Relaxed point defects in WS4B2 (P3m1)

Each is one defect in a periodic cell, named by the atoms that it adds and removes. Nearby atoms may have rearranged, and its site needn't be the most stable one. Unless it was free, the lattice is the bulk crystal's, which may come from another functional.

W in place of one S atom (B24S47W13, charge +2), loosely relaxed in r2SCAN+rVV10:
84
Lattice="9.3236 5.383 0 0 10.7659 0 0 0 13.0705" pbc="T T T"
W 1.561 2.712 0.023
W 7.723 8.108 0.034
S 1.526 4.548 1.53
S 4.635 4.498 1.503
S 7.79 4.528 1.463
S 3.076 7.194 1.478
S 1.497 9.913 1.462
S 4.655 9.878 1.504
S 7.766 9.935 1.543
S 6.214 12.583 1.477
S 9.307 12.603 1.468
S 6.152 7.151 1.567
S 9.305 7.215 1.581
S 3.14 12.535 1.56
S 1.563 2.664 4.912
S 0.006 5.346 4.931
S 3.107 5.347 4.937
S 6.224 5.352 4.918
S 1.56 8.042 4.924
S 4.667 8.041 4.922
S 7.774 8.046 4.912
S 0.007 10.731 4.912
S 3.113 10.735 4.917
S 6.228 10.731 4.933
S 4.669 13.425 4.923
S 7.777 13.426 4.926
B 0.01 1.762 5.713
B 4.673 4.452 5.743
B 0.009 7.144 5.745
B 3.115 7.145 5.746
B 6.228 7.143 5.739
B 1.563 9.84 5.742
B 4.668 9.836 5.741
B 3.114 12.527 5.739
B 6.226 12.528 5.746
B 7.779 15.224 5.743
B 1.552 4.444 5.755
B 7.788 9.828 5.754
B 0.009 1.742 7.408
B 4.685 4.46 7.44
B 0.009 7.139 7.444
B 3.122 7.148 7.444
B 6.22 7.152 7.443
B 1.56 9.824 7.446
B 4.656 9.842 7.439
B 3.12 12.534 7.443
B 6.219 12.53 7.444
B 7.782 15.207 7.449
B 1.587 4.457 7.465
B 7.753 9.84 7.463
S 0.009 3.512 8.276
S 3.132 3.558 8.265
S 1.568 6.245 8.269
S 4.68 6.249 8.265
S 7.799 6.256 8.253
S 0.012 8.932 8.264
S 3.116 8.94 8.267
S 6.212 8.942 8.263
S 1.549 11.637 8.254
S 4.666 11.632 8.264
S 7.779 11.628 8.268
S 6.231 14.322 8.267
W 9.301 7.946 11.114
S 1.487 4.475 11.329
S 7.792 9.856 11.318
S 3.041 1.795 11.428
S 4.653 4.498 11.401
S 7.769 4.562 11.381
S 3.105 7.189 11.397
S 6.259 7.185 11.428
S 1.522 9.948 11.385
S 4.644 9.875 11.41
S 6.19 12.568 11.399
S 9.308 12.592 11.373
W 9.302 5.535 12.935
W 4.631 2.712 12.984
W 3.091 5.379 12.979
W 6.204 5.397 12.992
W 1.527 8.106 12.953
W 4.657 8.089 12.991
W 3.088 10.773 12.992
W 6.206 10.76 12.989
W 9.301 10.797 12.975
W 7.764 13.493 12.952

W in place of one S atom (B24S47W13, charge -2, atomic moments summing to 1.8 μB), loosely relaxed in r2SCAN+rVV10:
84
Lattice="9.3236 5.383 0 0 10.7659 0 0 0 13.0705" pbc="T T T"
W 0.03 0.03 0.066
W 1.589 2.715 0.081
W 4.712 2.735 0.079
W 0.046 5.41 0.081
W 3.159 5.433 0.081
W 6.306 5.4 0.096
W 1.596 8.112 0.087
W 4.701 8.116 0.083
W 7.822 8.1 0.09
W 3.146 10.815 0.082
W 6.264 10.794 0.081
W 7.817 13.549 0.091
S 0.042 1.802 1.7
S 3.163 1.84 1.671
S 1.607 4.518 1.663
S 4.716 4.52 1.667
S 0.041 7.212 1.672
S 3.154 7.219 1.671
S 6.262 7.21 1.679
S 1.591 9.912 1.687
S 4.705 9.912 1.668
S 7.821 9.902 1.666
S 6.265 12.601 1.665
S 7.866 4.558 1.75
W 9.243 5.36 4.24
S 1.528 2.697 4.817
S 6.148 5.349 4.83
S 3.068 5.355 4.828
S 1.534 8.028 4.816
S 4.623 8.05 4.822
S 7.724 8.077 4.823
S 3.101 10.74 4.814
S 6.179 10.744 4.827
S 9.285 10.739 4.825
S 4.629 13.436 4.826
S 7.71 13.409 4.824
B 1.484 9.867 5.54
B 1.531 4.47 5.636
B 4.608 4.465 5.638
B 3.073 7.137 5.634
B 9.294 7.126 5.553
B 6.182 7.151 5.624
B 4.638 9.85 5.633
B 7.722 9.854 5.636
B 3.075 12.534 5.619
B 6.177 12.516 5.638
B 9.291 12.535 5.622
B 7.743 15.228 5.567
B 1.497 9.856 7.244
B 1.514 4.464 7.331
B 4.621 4.456 7.333
B 6.184 7.149 7.318
B 9.288 7.133 7.253
B 3.074 7.153 7.328
B 4.626 9.839 7.328
B 7.735 9.847 7.331
B 3.066 12.531 7.315
B 6.174 12.535 7.334
B 9.287 12.54 7.317
B 7.743 15.231 7.264
S 7.745 6.248 8.109
S 3.067 8.949 8.131
S 9.29 8.941 8.137
S 1.51 11.63 8.107
S 6.181 14.328 8.146
S 9.291 14.339 8.108
S 3.068 3.557 8.156
S 1.52 6.26 8.155
S 4.632 6.253 8.156
S 6.185 8.941 8.155
S 4.622 11.634 8.155
S 7.738 11.642 8.157
S 0.038 1.823 11.55
S 7.828 4.536 11.524
S 3.158 1.838 11.563
S 1.609 4.518 11.568
S 4.724 4.53 11.573
S 0.036 7.222 11.574
S 3.153 7.221 11.565
S 6.269 7.201 11.575
S 1.602 9.901 11.56
S 4.704 9.91 11.565
S 7.821 9.896 11.572
S 6.275 12.602 11.572

W in place of one S atom (B24S47W13, charge -4), loosely relaxed in r2SCAN+rVV10:
84
Lattice="9.3236 5.383 0 0 10.7659 0 0 0 13.0705" pbc="T T T"
W 4.652 2.7 0.143
W 3.098 5.385 0.11
W 4.643 8.082 0.143
W 6.209 10.766 0.11
W 9.308 10.763 0.141
W 1.576 2.643 0.165
W 6.224 5.448 0.17
W 7.716 8.029 0.169
W 1.488 8.071 0.161
W 3.076 10.819 0.161
W 7.82 13.455 0.165
W 0.004 10.761 0.42
S 1.56 4.478 1.704
S 4.653 4.5 1.709
S 3.09 7.165 1.707
S 4.66 9.887 1.707
S 7.75 9.865 1.71
S 6.221 12.555 1.704
S 3.121 1.803 1.773
S 6.179 7.196 1.782
S 9.321 12.537 1.773
S 7.71 4.469 2.047
S 9.304 7.236 2.049
S 1.609 9.832 2.074
W 9.323 5.382 3.541
S 1.6 2.735 4.745
S 6.162 5.386 4.746
S 1.576 8.014 4.748
S 7.739 8.117 4.747
S 3.171 10.775 4.749
S 7.753 13.394 4.744
S 0.003 5.35 4.781
S 3.11 5.379 4.785
S 4.641 8.085 4.779
S 6.218 10.763 4.785
S 4.69 13.468 4.781
B 0.012 1.658 5.307
B 1.44 9.934 5.309
B 7.892 15.307 5.306
B 0.007 7.156 5.548
B 6.212 7.178 5.546
B 3.129 12.564 5.549
B 1.587 4.485 5.592
B 4.655 4.497 5.591
B 3.103 7.15 5.593
B 4.683 9.885 5.593
B 7.755 9.867 5.592
B 6.23 12.531 5.591
B 0.008 1.727 7.034
B 1.506 9.895 7.037
B 7.831 15.276 7.034
B 0.005 7.174 7.24
B 6.225 7.17 7.238
B 3.113 12.555 7.241
B 1.562 4.483 7.275
B 4.665 4.481 7.275
B 3.115 7.169 7.275
B 4.671 9.864 7.276
B 7.774 9.866 7.275
B 6.22 12.552 7.275
S 0.01 3.529 8.005
S 7.808 6.257 7.959
S 0.009 8.997 7.963
S 3.072 8.992 8.006
S 1.536 11.641 7.963
S 6.272 14.375 8.005
S 3.116 3.572 8.11
S 1.555 6.281 8.11
S 4.683 6.278 8.108
S 6.228 8.954 8.108
S 4.662 11.661 8.111
S 7.787 11.664 8.109
S 3.105 1.797 11.626
S 1.538 4.446 11.635
S 4.696 4.498 11.632
S 3.075 7.203 11.631
S 6.201 7.183 11.629
S 7.774 9.829 11.631
S 4.621 9.881 11.631
S 6.239 12.59 11.637
S 9.318 12.556 11.626
S 1.472 9.914 11.747
S 7.847 4.537 11.757
S 9.316 7.083 11.756

W in place of one S atom (B24S47W13, charge +1, atomic moments summing to 0.9 μB), relaxed in r2SCAN+rVV10:
84
Lattice="9.3236 5.383 0 0 10.7659 0 0 0 13.0705" pbc="T T T"
W 1.528 2.752 0.032
W 7.762 8.14 0.033
S 4.64 4.525 1.507
S 7.782 4.554 1.483
S 3.086 7.22 1.491
S 1.508 9.939 1.482
S 4.655 9.903 1.512
S 6.206 12.607 1.49
S 9.308 12.639 1.502
S 1.54 4.573 1.562
S 6.166 7.186 1.558
S 9.308 7.241 1.594
S 7.754 9.955 1.566
S 3.129 12.569 1.556
S 1.561 2.649 4.902
S 0.005 5.331 4.924
S 3.106 5.332 4.927
S 6.221 5.337 4.904
S 1.558 8.025 4.91
S 4.664 8.027 4.907
S 7.773 8.032 4.903
S 0.005 10.715 4.898
S 3.113 10.72 4.903
S 6.227 10.716 4.924
S 4.67 13.411 4.908
S 7.775 13.408 4.911
B 0.008 1.745 5.706
B 4.673 4.438 5.733
B 0.008 7.129 5.737
B 3.114 7.13 5.737
B 6.223 7.13 5.726
B 1.562 9.821 5.728
B 4.667 9.821 5.732
B 7.787 9.812 5.749
B 3.116 12.513 5.726
B 6.225 12.513 5.737
B 7.778 15.205 5.729
B 1.551 4.428 5.75
B 0.007 1.722 7.399
B 4.682 4.443 7.43
B 0.007 7.125 7.433
B 3.12 7.132 7.434
B 6.218 7.134 7.425
B 1.56 9.809 7.428
B 4.656 9.826 7.429
B 3.119 12.517 7.425
B 6.218 12.514 7.434
B 7.779 15.191 7.429
B 1.584 4.438 7.458
B 7.754 9.821 7.457
S 7.788 6.235 8.236
S 1.556 11.616 8.237
S 0.009 3.487 8.276
S 3.132 3.54 8.256
S 1.565 6.229 8.262
S 4.679 6.234 8.253
S 0.011 8.919 8.253
S 3.114 8.924 8.256
S 6.211 8.924 8.255
S 4.665 11.617 8.253
S 7.779 11.613 8.262
S 6.231 14.306 8.256
W 9.31 7.871 11.05
S 3.026 1.825 11.443
S 1.462 4.478 11.375
S 4.646 4.524 11.412
S 7.776 4.583 11.398
S 3.102 7.213 11.413
S 6.273 7.213 11.439
S 4.65 9.903 11.419
S 7.822 9.861 11.366
S 1.519 9.968 11.403
S 6.195 12.593 11.414
S 9.308 12.605 11.408
W 4.63 2.736 12.993
W 3.084 5.405 12.994
W 6.208 5.421 12.998
W 9.304 5.549 12.961
W 1.53 8.131 12.977
W 4.661 8.115 12.997
W 3.089 10.798 13.001
W 6.21 10.786 13.001
W 9.302 10.821 13.025
W 7.762 13.517 12.975

W in place of one S atom (B24S47W13, charge -1, atomic moments summing to 2.6 μB), loosely relaxed in r2SCAN+rVV10:
84
Lattice="9.3236 5.383 0 0 10.7659 0 0 0 13.0705" pbc="T T T"
W 0.007 0.011 0.057
W 1.556 2.698 0.08
W 4.668 2.707 0.078
W 0.002 5.394 0.078
W 3.109 5.397 0.077
W 6.224 5.395 0.081
W 1.555 8.091 0.08
W 4.664 8.088 0.077
W 7.777 8.08 0.081
W 3.111 10.78 0.08
W 6.22 10.779 0.077
W 7.775 13.477 0.08
S 0.006 1.783 1.677
S 3.116 1.809 1.666
S 1.558 4.496 1.661
S 4.667 4.499 1.662
S 7.797 4.512 1.68
S 0.004 7.187 1.665
S 3.113 7.19 1.663
S 6.218 7.19 1.665
S 1.544 9.892 1.677
S 4.668 9.882 1.663
S 7.774 9.879 1.662
S 6.222 12.574 1.662
W 9.3 5.383 4.314
S 1.561 2.717 4.82
S 3.1 5.373 4.825
S 6.176 5.371 4.826
S 1.569 8.041 4.82
S 4.655 8.069 4.823
S 7.752 8.101 4.825
S 3.137 10.757 4.82
S 6.21 10.765 4.825
S 9.317 10.758 4.825
S 7.743 13.425 4.821
S 4.658 13.453 4.826
B 1.564 4.493 5.637
B 4.638 4.482 5.637
B 3.109 7.153 5.637
B 6.213 7.171 5.628
B 9.322 7.173 5.563
B 1.542 9.868 5.556
B 4.675 9.866 5.637
B 7.753 9.878 5.637
B 6.207 12.535 5.638
B 3.107 12.554 5.625
B 9.322 12.552 5.626
B 7.761 15.24 5.565
B 1.546 4.484 7.334
B 4.653 4.474 7.334
B 3.108 7.169 7.333
B 6.216 7.168 7.324
B 9.321 7.159 7.266
B 1.536 9.872 7.261
B 4.661 9.857 7.333
B 7.766 9.869 7.333
B 3.099 12.551 7.322
B 6.206 12.554 7.335
B 9.319 12.56 7.323
B 7.775 15.25 7.268
S 7.78 6.267 8.115
S 3.102 8.965 8.14
S 9.321 8.962 8.142
S 1.542 11.65 8.115
S 6.216 14.348 8.144
S 9.323 14.36 8.114
S 3.1 3.577 8.159
S 1.551 6.28 8.16
S 4.666 6.269 8.159
S 6.219 8.96 8.16
S 4.655 11.652 8.158
S 7.769 11.663 8.16
S 0.006 1.812 11.554
S 3.114 1.807 11.564
S 1.56 4.495 11.563
S 4.668 4.501 11.563
S 7.772 4.498 11.555
S 0.005 7.191 11.566
S 3.11 7.192 11.563
S 6.222 7.188 11.564
S 1.567 9.878 11.556
S 4.666 9.882 11.562
S 7.773 9.877 11.564
S 6.224 12.573 11.564

W in place of one S atom (B24S47W13, charge -3, atomic moments summing to 0.8 μB), loosely relaxed in r2SCAN+rVV10:
84
Lattice="9.3236 5.383 0 0 10.7659 0 0 0 13.0705" pbc="T T T"
W 4.665 2.705 0.145
W 3.1 5.385 0.125
W 4.633 8.086 0.146
W 6.208 10.764 0.124
W 1.561 2.646 0.181
W 6.218 5.433 0.172
W 7.73 8.032 0.18
W 1.518 8.084 0.206
W 9.309 10.742 0.154
W 3.082 10.803 0.173
W 7.791 13.466 0.205
W 9.316 16.142 0.386
S 1.559 4.48 1.72
S 4.642 4.497 1.719
S 3.109 7.157 1.732
S 4.668 9.878 1.718
S 7.747 9.863 1.726
S 6.196 12.543 1.727
S 3.123 1.806 1.765
S 6.177 7.195 1.776
S 9.316 12.526 1.777
S 7.677 4.461 1.955
S 9.305 7.199 2.016
S 1.629 9.835 1.983
W 9.316 16.1 3.607
S 1.596 2.726 4.73
S 6.173 5.389 4.737
S 1.57 8.03 4.735
S 7.746 8.109 4.734
S 3.164 10.777 4.737
S 7.763 13.412 4.734
S 0.005 5.354 4.776
S 3.113 5.382 4.78
S 4.645 8.088 4.774
S 6.221 10.768 4.78
S 4.69 13.472 4.776
B 0.017 1.643 5.307
B 7.875 4.547 5.33
B 1.454 9.944 5.327
B 0.009 7.161 5.545
B 6.217 7.182 5.542
B 3.128 12.566 5.544
B 1.586 4.482 5.582
B 4.66 4.502 5.585
B 3.104 7.161 5.58
B 4.679 9.89 5.587
B 7.76 9.863 5.583
B 6.234 12.541 5.582
B 0.011 1.724 7.038
B 1.512 9.898 7.053
B 7.826 15.277 7.054
B 0.007 7.177 7.238
B 6.227 7.174 7.235
B 3.114 12.558 7.238
B 1.564 4.483 7.268
B 4.668 4.485 7.271
B 3.113 7.176 7.268
B 4.672 9.868 7.272
B 7.777 9.865 7.269
B 6.227 12.559 7.27
S 0.012 3.526 7.997
S 7.809 6.261 7.965
S 0.011 8.999 7.968
S 3.074 8.995 8.008
S 1.539 11.644 7.968
S 6.272 14.378 8.009
S 3.118 3.576 8.101
S 1.556 6.281 8.1
S 4.68 6.284 8.096
S 6.228 8.958 8.099
S 4.667 11.666 8.099
S 7.791 11.664 8.1
S 3.098 1.798 11.64
S 1.536 4.448 11.644
S 4.686 4.501 11.63
S 3.063 7.205 11.64
S 6.203 7.185 11.638
S 7.774 9.83 11.637
S 4.625 9.883 11.631
S 6.245 12.59 11.646
S 1.471 9.909 11.749
S 9.318 12.571 11.669
S 7.833 4.525 11.752
S 9.312 7.082 11.752

B in place of one W atom (B25S48W11, charge +1), loosely relaxed in r2SCAN+rVV10:
84
Lattice="9.3236 5.383 0 0 10.7659 0 0 0 13.0705" pbc="T T T"
W 4.662 2.705 0.037
W 1.514 2.703 0.147
W 3.101 5.381 0.059
W 1.576 8.035 0.083
W 4.651 8.07 0.071
W 7.731 8.122 0.093
W 3.093 10.728 0.142
W 6.194 10.79 0.055
W 9.292 10.782 0.075
S 8.416 4.876 0.772
S 4.727 4.491 1.608
S 6.228 7.119 1.617
S 6.246 12.635 1.601
S 9.261 12.634 1.605
S 3.121 1.804 1.674
S 1.548 4.532 1.668
S 3.123 7.15 1.666
S 9.291 7.254 1.67
S 1.594 9.82 1.661
S 4.698 9.861 1.671
S 7.737 9.915 1.667
S 1.547 2.689 4.846
S 4.655 2.689 4.847
S 3.103 5.38 4.848
S 6.212 5.378 4.849
S 9.314 5.377 4.844
S 1.549 8.07 4.849
S 7.763 8.073 4.848
S 3.101 10.761 4.846
S 6.209 10.763 4.847
S 9.317 10.764 4.85
S 7.765 13.458 4.848
S 4.656 8.069 4.851
B 1.551 4.482 5.664
B 4.658 4.482 5.665
B 3.104 7.173 5.666
B 6.213 7.171 5.666
B 9.32 7.171 5.663
B 1.549 9.865 5.664
B 4.657 9.865 5.665
B 7.765 9.865 5.667
B 3.103 12.556 5.663
B 6.214 12.555 5.663
B 9.32 12.557 5.666
B 7.768 15.248 5.673
B 1.55 4.48 7.366
B 4.655 4.48 7.364
B 7.764 4.482 7.369
B 3.104 7.172 7.37
B 6.214 7.173 7.367
B 9.321 7.173 7.363
B 1.551 9.865 7.365
B 4.657 9.864 7.367
B 7.766 9.865 7.368
B 3.101 12.554 7.364
B 6.21 12.555 7.36
B 9.32 12.556 7.368
S -0.001 3.583 8.185
S 3.105 3.581 8.184
S 1.553 6.273 8.186
S 4.661 6.274 8.186
S 7.77 6.277 8.185
S 0.001 8.966 8.184
S 3.106 8.965 8.186
S 6.214 8.967 8.186
S 1.552 11.657 8.186
S 4.659 11.657 8.183
S 7.767 11.66 8.185
S 6.208 14.344 8.175
S 7.658 4.435 11.23
S 4.595 4.477 11.483
S 0.008 7.162 11.523
S 3.107 7.168 11.543
S 6.2 7.203 11.53
S 6.154 12.529 11.473
S 3.033 1.758 11.627
S 1.512 4.453 11.584
S 9.265 7.117 11.604
S 1.455 9.862 11.6
S 4.613 9.869 11.566
S 7.752 9.882 11.554
B 9.116 5.275 12.117
W 6.179 5.369 13.014
W 7.729 13.447 12.989

B in place of one W atom (B25S48W11, charge -1), relaxed in r2SCAN+rVV10:
84
Lattice="9.3236 5.383 0 0 10.7659 0 0 0 13.0705" pbc="T T T"
W 1.492 8.073 0.068
W 3.076 10.815 0.067
B 0.16 10.677 0.924
S 6.279 7.141 1.446
S 0.041 1.735 1.465
S 1.557 4.503 1.55
S 4.702 4.494 1.506
S 7.78 9.834 1.51
S 7.843 15.246 1.463
S 3.131 1.845 1.576
S 3.132 7.167 1.578
S 4.683 9.851 1.576
S 9.289 12.514 1.577
S 6.204 12.551 1.552
S 1.603 9.842 1.823
S 1.56 2.684 4.846
S 0.006 5.377 4.846
S 3.115 5.376 4.846
S 6.223 5.377 4.846
S 1.561 8.063 4.85
S 4.67 8.067 4.845
S 7.777 8.068 4.846
S 3.119 10.762 4.85
S 6.223 10.76 4.846
S 4.669 13.452 4.846
S 7.777 13.453 4.846
S 0.004 10.761 4.851
B 0.009 1.788 5.673
B 1.563 4.477 5.668
B 4.672 4.479 5.669
B 0.009 7.17 5.672
B 3.119 7.169 5.67
B 6.226 7.17 5.671
B 1.565 9.861 5.665
B 4.673 9.861 5.67
B 7.779 9.861 5.669
B 3.117 12.554 5.672
B 6.226 12.554 5.668
B 7.778 15.244 5.673
B 0.008 1.788 7.37
B 1.561 4.478 7.363
B 4.671 4.478 7.364
B 0.009 7.172 7.366
B 3.118 7.17 7.365
B 6.226 7.17 7.366
B 1.563 9.862 7.359
B 4.672 9.861 7.365
B 7.779 9.863 7.364
B 3.116 12.553 7.366
B 6.225 12.555 7.363
B 7.778 15.245 7.37
S 0.011 3.583 8.189
S 3.119 3.58 8.185
S 1.566 6.272 8.184
S 4.673 6.271 8.188
S 7.781 6.273 8.192
S 0.016 8.966 8.189
S 3.118 8.965 8.187
S 6.228 8.965 8.188
S 1.566 11.651 8.189
S 4.674 11.655 8.184
S 7.781 11.656 8.185
S 6.225 14.346 8.189
S 0.038 1.867 11.435
S 1.572 4.523 11.429
S 4.617 4.478 11.415
S 6.205 7.187 11.402
S 7.752 9.916 11.414
S 6.194 12.528 11.427
S 7.725 15.181 11.431
S 0.029 7.215 11.45
S 3.039 7.255 11.492
S 4.562 9.888 11.491
S 3.088 12.515 11.451
S 0.873 10.262 12.262
W 6.211 5.346 12.935
W 7.802 8.104 12.936
W 1.62 2.74 13.014
W 0.001 5.39 13.017
W 3.103 5.409 13.031
W 4.646 8.081 13.032
W 6.188 10.759 13.031
W 7.761 13.378 13.013
W 4.658 13.451 13.016

B in place of one W atom (B25S48W11, charge -3), relaxed in r2SCAN+rVV10:
84
Lattice="9.3236 5.383 0 0 10.7659 0 0 0 13.0705" pbc="T T T"
W 4.652 2.707 0.015
W 3.099 5.376 0.035
W 6.192 10.796 0.034
W 1.538 2.707 0.133
W 1.557 8.018 0.09
W 4.64 8.078 0.056
W 7.7 8.127 0.087
W 3.097 10.781 0.132
W 9.298 10.772 0.057
S 8.277 4.793 0.948
S 4.73 4.499 1.587
S 3.121 7.142 1.649
S 6.202 7.133 1.608
S 7.735 9.916 1.648
S 6.245 12.639 1.59
S 9.262 12.605 1.606
S 3.121 1.822 1.657
S 1.55 4.524 1.663
S 9.282 7.285 1.723
S 1.619 9.804 1.725
S 4.68 9.876 1.656
S 1.554 2.686 4.831
S 3.108 5.377 4.841
S 6.219 5.377 4.842
S 1.552 8.064 4.834
S 4.66 8.07 4.836
S 7.763 8.072 4.834
S 3.107 10.763 4.83
S 6.214 10.764 4.84
S 9.321 10.761 4.838
S 4.662 13.453 4.841
S 7.77 13.457 4.843
S 9.317 16.141 4.828
B 0.001 1.787 5.653
B 1.555 4.476 5.662
B 4.665 4.48 5.664
B 0.005 7.17 5.666
B 3.109 7.172 5.664
B 6.218 7.174 5.665
B 1.554 9.862 5.653
B 4.66 9.865 5.661
B 7.771 9.862 5.664
B 3.107 12.553 5.664
B 6.219 12.555 5.664
B 7.776 15.248 5.672
B 0 1.788 7.348
B 1.554 9.863 7.348
B 1.554 4.478 7.356
B 4.662 4.48 7.357
B 0.001 7.171 7.358
B 3.109 7.172 7.358
B 6.216 7.172 7.358
B 4.66 9.864 7.355
B 7.77 9.863 7.358
B 3.106 12.554 7.356
B 6.216 12.554 7.357
B 7.771 15.247 7.364
S 0.003 3.578 8.183
S 3.111 3.58 8.183
S 1.559 6.271 8.184
S 4.666 6.273 8.186
S 7.775 6.278 8.182
S 0.009 8.964 8.183
S 3.11 8.966 8.183
S 6.218 8.966 8.183
S 1.555 11.654 8.181
S 4.664 11.656 8.182
S 7.774 11.656 8.186
S 6.216 14.345 8.181
S 7.686 4.453 11.269
S 4.604 4.479 11.467
S 0.032 7.149 11.514
S 3.09 7.18 11.536
S 6.185 7.248 11.511
S 7.753 9.872 11.535
S 6.163 12.541 11.465
S 3.044 1.778 11.584
S 1.514 4.44 11.555
S 4.594 9.889 11.56
S 9.264 7.047 11.705
S 1.404 9.905 11.701
B 9.065 5.24 12.292
W 6.185 5.414 12.99
W 7.756 13.444 12.991

B in place of one W atom (B25S48W11, charge -2, atomic moments summing to 0.8 μB), loosely relaxed in r2SCAN+rVV10:
84
Lattice="9.3236 5.383 0 0 10.7659 0 0 0 13.0705" pbc="T T T"
W 1.517 8.067 0.086
W 3.095 10.805 0.088
B 0.204 10.65 0.853
S 0.038 1.701 1.427
S 7.87 15.264 1.425
S 4.699 4.498 1.525
S 6.261 7.149 1.476
S 7.775 9.83 1.525
S 3.115 1.856 1.58
S 1.545 4.495 1.556
S 3.132 7.16 1.604
S 4.688 9.858 1.604
S 9.277 12.521 1.58
S 6.205 12.566 1.556
S 1.603 9.84 1.822
S 1.56 2.683 4.843
S 0.007 5.377 4.841
S 3.116 5.376 4.841
S 6.226 5.376 4.843
S 1.562 8.064 4.846
S 4.672 8.067 4.842
S 7.779 8.067 4.843
S 0.004 10.762 4.849
S 3.12 10.762 4.846
S 6.225 10.76 4.841
S 4.669 13.452 4.842
S 7.779 13.454 4.843
B 0.01 1.787 5.675
B 1.564 4.477 5.665
B 4.673 4.479 5.666
B 0.01 7.17 5.669
B 3.12 7.169 5.668
B 6.228 7.169 5.669
B 1.565 9.861 5.664
B 4.674 9.861 5.668
B 7.781 9.861 5.666
B 3.118 12.554 5.669
B 6.228 12.554 5.665
B 7.78 15.245 5.675
B 0.009 1.788 7.371
B 1.562 4.478 7.359
B 4.672 4.477 7.36
B 0.01 7.173 7.363
B 3.119 7.169 7.362
B 6.228 7.169 7.365
B 1.563 9.862 7.358
B 4.673 9.861 7.362
B 7.781 9.863 7.36
B 3.116 12.552 7.363
B 6.226 12.555 7.359
B 7.778 15.245 7.371
S 0.013 3.586 8.188
S 3.119 3.579 8.184
S 1.568 6.272 8.182
S 4.674 6.271 8.186
S 7.781 6.273 8.196
S 0.017 8.965 8.191
S 3.119 8.965 8.185
S 6.23 8.965 8.186
S 1.567 11.651 8.191
S 4.676 11.655 8.182
S 7.783 11.657 8.184
S 6.224 14.344 8.188
S 0.017 1.887 11.401
S 1.562 4.528 11.438
S 4.609 4.485 11.425
S 6.186 7.193 11.42
S 7.742 9.914 11.425
S 6.183 12.535 11.438
S 7.699 15.188 11.402
S 0.034 7.216 11.47
S 3.047 7.254 11.501
S 4.563 9.886 11.501
S 3.087 12.512 11.469
S 0.956 10.214 12.191
W 6.199 5.362 12.948
W 7.775 8.098 12.948
W 1.599 2.741 13.01
W 4.652 2.694 13.027
W 3.095 5.41 13.046
W 6.186 10.764 13.046
W 9.314 10.771 13.028
W 7.754 13.387 13.008
W 4.645 8.088 13.056

B in place of one S atom (B25S47W12, charge +1), loosely relaxed in r2SCAN+rVV10:
84
Lattice="9.3236 5.383 0 0 10.7659 0 0 0 13.0705" pbc="T T T"
W 1.557 2.747 0.003
W 7.735 8.098 0.016
W 9.278 16.106 0.006
S 4.636 4.485 1.546
S 3.099 7.186 1.548
S 4.666 9.868 1.548
S 6.196 12.563 1.547
S 9.309 12.576 1.547
S 1.544 4.531 1.598
S 7.718 4.467 1.597
S 6.184 7.169 1.579
S 9.309 7.182 1.577
S 1.563 9.863 1.565
S 7.757 9.899 1.581
S 3.11 12.552 1.56
S 0 0 4.854
S 1.554 2.691 4.854
S 4.662 2.693 4.86
S 0.001 5.384 4.859
S 3.109 5.383 4.86
S 6.215 5.382 4.859
S 1.554 8.073 4.86
S 4.663 8.075 4.861
S 7.768 8.075 4.856
S 3.109 10.766 4.863
S 6.216 10.765 4.861
S 7.769 13.457 4.86
B 0.002 1.793 5.669
B 3.11 1.795 5.673
B 1.557 4.484 5.673
B 4.664 4.485 5.675
B 0.002 7.176 5.674
B 3.111 7.176 5.673
B 6.22 7.176 5.674
B 1.555 9.868 5.673
B 4.665 9.868 5.675
B 7.773 9.867 5.674
B 6.218 12.559 5.673
B 7.773 15.251 5.673
B 0.001 1.794 7.37
B 3.109 1.795 7.378
B 1.556 4.483 7.376
B 4.664 4.485 7.379
B 0.003 7.177 7.378
B 3.111 7.176 7.378
B 6.22 7.175 7.378
B 1.555 9.869 7.378
B 4.666 9.867 7.381
B 7.775 9.867 7.378
B 6.219 12.559 7.379
B 7.774 15.252 7.376
S 0.006 3.583 8.194
S 3.113 3.587 8.193
S 1.56 6.277 8.188
S 4.668 6.278 8.191
S 7.779 6.279 8.195
S 0.005 8.97 8.191
S 3.112 8.971 8.189
S 6.221 8.969 8.192
S 1.556 11.663 8.191
S 4.666 11.662 8.189
S 7.775 11.66 8.191
S 6.223 14.353 8.189
S 3.054 1.796 11.473
S 1.527 4.479 11.453
S 4.657 4.494 11.464
S 7.757 4.507 11.454
S 3.099 7.18 11.453
S 6.251 7.171 11.474
S 7.792 9.839 11.473
S 1.524 9.904 11.471
S 4.664 9.867 11.46
S 6.205 12.565 11.45
S 9.313 12.555 11.468
B 0.047 1.753 12.042
W 4.645 2.684 13.032
W 3.096 5.387 13.038
W 1.553 8.085 13.035
W 4.661 8.062 13.037
W 3.127 10.746 13.037
W 6.228 10.774 13.036
W 7.758 13.461 13.039
W 0.012 5.379 13.055
W 6.215 5.375 13.054
